Relaxed structures: TiNb10

Films of TiNb10 with (001) faces were cut to different thicknesses. Each has the bulk's composition, and bare surfaces. Indices refer to the conventional cell of the ordered crystal (C2/m). On the cubic axes of the simpler crystal in which Ti and Nb aren't told apart, (001) is of the type {433}. The in-plane lattice was held at the bulk's, and all atoms relaxed.

TiNb10 (C2/m), relaxed in PBEsol:
{"group": "C2/m", "cell": {"a": 13.391, "b": 4.638, "c": 7.114, "beta": 119.89}, "sites": [["Nb", "4i", 0.0437, 0.5, 0.7294], ["Nb", "4i", 0.0922, 0, 0.4578], ["Nb", "4i", 0.1375, 0.5, 0.1827], ["Nb", "4i", 0.1815, 0, 0.9085], ["Nb", "4i", 0.2294, 0.5, 0.6414], ["Ti", "2a", 0, 0, 0]]}

TiNb10 (C2/m), relaxed in r2SCAN+D3(BJ)-ATM:
{"group": "C2/m", "cell": {"a": 13.525, "b": 4.65, "c": 7.176, "beta": 120.1}, "sites": [["Nb", "4i", 0.0439, 0.5, 0.7305], ["Nb", "4i", 0.0923, 0, 0.4576], ["Nb", "4i", 0.1377, 0.5, 0.1833], ["Nb", "4i", 0.1813, 0, 0.9088], ["Nb", "4i", 0.2296, 0.5, 0.6418], ["Ti", "2a", 0, 0, 0]]}

The (001) surface of TiNb10 (C2/m), 6.2 Å film, relaxed in r2SCAN:
11
Lattice="4.6635 0 0 -2.3318 6.7898 0 0 0 18.6474" pbc="T T F"
Nb 0 3.356 6.828
Nb 0 5.957 7.239
Nb 2.332 2.06 7.699
Nb 2.332 4.796 8.225
Nb 0 0.854 8.747
Ti 0 3.596 9.324
Nb 0 6.337 9.9
Nb 2.332 2.395 10.422
Nb 2.332 5.132 10.949
Nb 0 1.234 11.408
Nb 0 3.835 11.819

The (001) surface of TiNb10 (C2/m), 6.2 Å film, relaxed in PBEsol:
11
Lattice="4.6378 0 0 -2.3189 6.6956 0 0 0 18.6474" pbc="T T F"
Nb 0 3.293 6.851
Nb 0 5.893 7.252
Nb 2.319 2.017 7.71
Nb 2.319 4.736 8.226
Nb 0 0.834 8.737
Ti 0 3.546 9.324
Nb 0 6.258 9.91
Nb 2.319 2.356 10.421
Nb 2.319 5.075 10.937
Nb 0 1.199 11.396
Nb 0 3.798 11.797

The (001) surface of TiNb10 (C2/m), 6.2 Å film, relaxed in r2SCAN+D3(BJ)-ATM:
11
Lattice="4.6499 0 0 -2.325 6.7627 0 0 0 18.6474" pbc="T T F"
Nb 0 3.34 6.828
Nb 0 5.943 7.234
Nb 2.325 2.045 7.698
Nb 2.325 4.78 8.222
Nb 0 0.847 8.741
Ti 0 3.581 9.324
Nb 0 6.315 9.906
Nb 2.325 2.382 10.425
Nb 2.325 5.118 10.949
Nb 0 1.219 11.414
Nb 0 3.823 11.819

The (001) surface of TiNb10 (C2/m), 12.3 Å film, relaxed in r2SCAN:
22
Lattice="4.6635 0 0 -2.3318 6.7898 0 0 0 24.8152" pbc="T T F"
Nb 0 3.253 6.729
Nb 0 5.945 7.269
Nb 2.332 2.097 7.679
Nb 2.332 4.727 8.176
Nb 0 0.85 8.592
Ti 0 3.642 9.358
Nb 0 6.39 9.839
Nb 2.332 2.396 10.441
Nb 2.332 5.197 10.986
Nb 0 1.253 11.507
Nb 0 4.009 12.196
Nb 0 6.778 12.619
Nb 2.332 2.744 13.308
Nb 2.332 5.59 13.83
Nb 0 1.601 14.374
Nb 0 4.397 14.976
Ti 2.332 0.355 15.457
Nb 2.332 3.147 16.223
Nb 2.332 6.06 16.639
Nb 0 1.9 17.136
Nb 0 4.842 17.546
Nb 2.332 0.744 18.086

The (001) surface of TiNb10 (C2/m), 12.3 Å film, relaxed in PBEsol:
22
Lattice="4.6378 0 0 -2.3189 6.6956 0 0 0 24.8152" pbc="T T F"
Nb 0 3.214 6.796
Nb 0 5.867 7.304
Nb 2.319 2.052 7.719
Nb 2.319 4.668 8.214
Nb 0 0.826 8.643
Ti 0 3.585 9.385
Nb 0 6.298 9.869
Nb 2.319 2.36 10.461
Nb 2.319 5.13 10.996
Nb 0 1.228 11.524
Nb 0 3.954 12.183
Nb 0 6.683 12.632
Nb 2.319 2.714 13.291
Nb 2.319 5.508 13.819
Nb 0 1.581 14.355
Nb 0 4.339 14.946
Ti 2.319 0.357 15.43
Nb 2.319 3.116 16.172
Nb 2.319 5.97 16.601
Nb 0 1.889 17.096
Nb 0 4.77 17.511
Nb 2.319 0.727 18.019

The (001) surface of TiNb10 (C2/m), 12.3 Å film, relaxed in r2SCAN+D3(BJ)-ATM:
22
Lattice="4.6499 0 0 -2.325 6.7627 0 0 0 24.8152" pbc="T T F"
Nb 0 3.24 6.739
Nb 0 5.924 7.273
Nb 2.325 2.084 7.688
Nb 2.325 4.711 8.186
Nb 0 0.843 8.604
Ti 0 3.627 9.366
Nb 0 6.364 9.849
Nb 2.325 2.386 10.448
Nb 2.325 5.177 10.989
Nb 0 1.247 11.513
Nb 0 3.993 12.192
Nb 0 6.751 12.623
Nb 2.325 2.734 13.302
Nb 2.325 5.567 13.826
Nb 0 1.595 14.367
Nb 0 4.379 14.966
Ti 2.325 0.354 15.449
Nb 2.325 3.138 16.211
Nb 2.325 6.033 16.629
Nb 0 1.897 17.127
Nb 0 4.82 17.542
Nb 2.325 0.741 18.076

The (001) surface of TiNb10 (C2/m), 18.5 Å film, relaxed in r2SCAN:
33
Lattice="4.6635 0 0 -2.3318 6.7898 0 0 0 30.9829" pbc="T T F"
Nb 0 3.285 6.71
Nb 0 5.957 7.26
Nb 2.332 2.116 7.657
Nb 2.332 4.735 8.167
Nb 0 0.87 8.587
Ti 0 3.657 9.355
Nb 0 6.405 9.816
Nb 2.332 2.393 10.42
Nb 2.332 5.195 10.972
Nb 0 1.25 11.496
Nb 0 4.001 12.155
Nb 2.332 -0.001 12.611
Nb 2.332 2.763 13.282
Nb 2.332 5.625 13.819
Nb 0 1.594 14.353
Nb 0 4.397 14.903
Ti 2.332 0.401 15.491
Nb 2.332 3.196 16.08
Nb 2.332 5.999 16.63
Nb 0 1.967 17.164
Nb 0 4.83 17.7
Nb 2.332 0.803 18.372
Nb 2.332 3.592 18.828
Nb 2.332 6.343 19.487
Nb 0 2.398 20.011
Nb 0 5.2 20.563
Nb 2.332 1.188 21.166
Ti 2.332 3.936 21.628
Nb 2.332 6.722 22.396
Nb 0 2.858 22.816
Nb 0 5.477 23.326
Nb 2.332 1.636 23.723
Nb 2.332 4.307 24.273

The (001) surface of TiNb10 (C2/m), 18.5 Å film, relaxed in PBEsol:
33
Lattice="4.6378 0 0 -2.3189 6.6956 0 0 0 30.9829" pbc="T T F"
Nb 0 3.23 6.799
Nb 0 5.865 7.317
Nb 2.319 2.06 7.72
Nb 2.319 4.663 8.227
Nb 0 0.832 8.661
Ti 0 3.589 9.404
Nb 0 6.299 9.874
Nb 2.319 2.345 10.462
Nb 2.319 5.12 11.01
Nb 0 1.216 11.534
Nb 0 3.939 12.177
Nb 0 6.685 12.645
Nb 2.319 2.725 13.292
Nb 2.319 5.539 13.834
Nb 0 1.567 14.358
Nb 0 4.334 14.915
Ti 2.319 0.396 15.491
Nb 2.319 3.153 16.068
Nb 2.319 5.921 16.625
Nb 0 1.948 17.149
Nb 0 4.763 17.691
Nb 2.319 0.802 18.338
Nb 2.319 3.548 18.806
Nb 2.319 6.271 19.449
Nb 0 2.367 19.973
Nb 0 5.142 20.521
Nb 2.319 1.188 21.109
Ti 2.319 3.898 21.579
Nb 2.319 6.655 22.322
Nb 0 2.825 22.756
Nb 0 5.428 23.263
Nb 2.319 1.623 23.666
Nb 2.319 4.257 24.184

The (001) surface of TiNb10 (C2/m), 18.5 Å film, relaxed in r2SCAN+D3(BJ)-ATM:
33
Lattice="4.6499 0 0 -2.325 6.7627 0 0 0 30.9829" pbc="T T F"
Nb 0 3.272 6.728
Nb 0 5.932 7.27
Nb 2.325 2.1 7.675
Nb 2.325 4.716 8.185
Nb 0 0.86 8.609
Ti 0 3.639 9.372
Nb 0 6.375 9.835
Nb 2.325 2.379 10.435
Nb 2.325 5.174 10.984
Nb 0 1.241 11.509
Nb 0 3.984 12.163
Nb 0 6.761 12.624
Nb 2.325 2.752 13.287
Nb 2.325 5.602 13.824
Nb 0 1.587 14.355
Nb 0 4.38 14.906
Ti 2.325 0.4 15.491
Nb 2.325 3.183 16.077
Nb 2.325 5.976 16.628
Nb 0 1.961 17.159
Nb 0 4.811 17.696
Nb 2.325 0.802 18.359
Nb 2.325 3.578 18.82
Nb 2.325 6.321 19.474
Nb 0 2.389 19.999
Nb 0 5.183 20.548
Nb 2.325 1.187 21.148
Ti 2.325 3.924 21.611
Nb 2.325 6.702 22.374
Nb 0 2.846 22.797
Nb 0 5.463 23.308
Nb 2.325 1.63 23.713
Nb 2.325 4.291 24.255
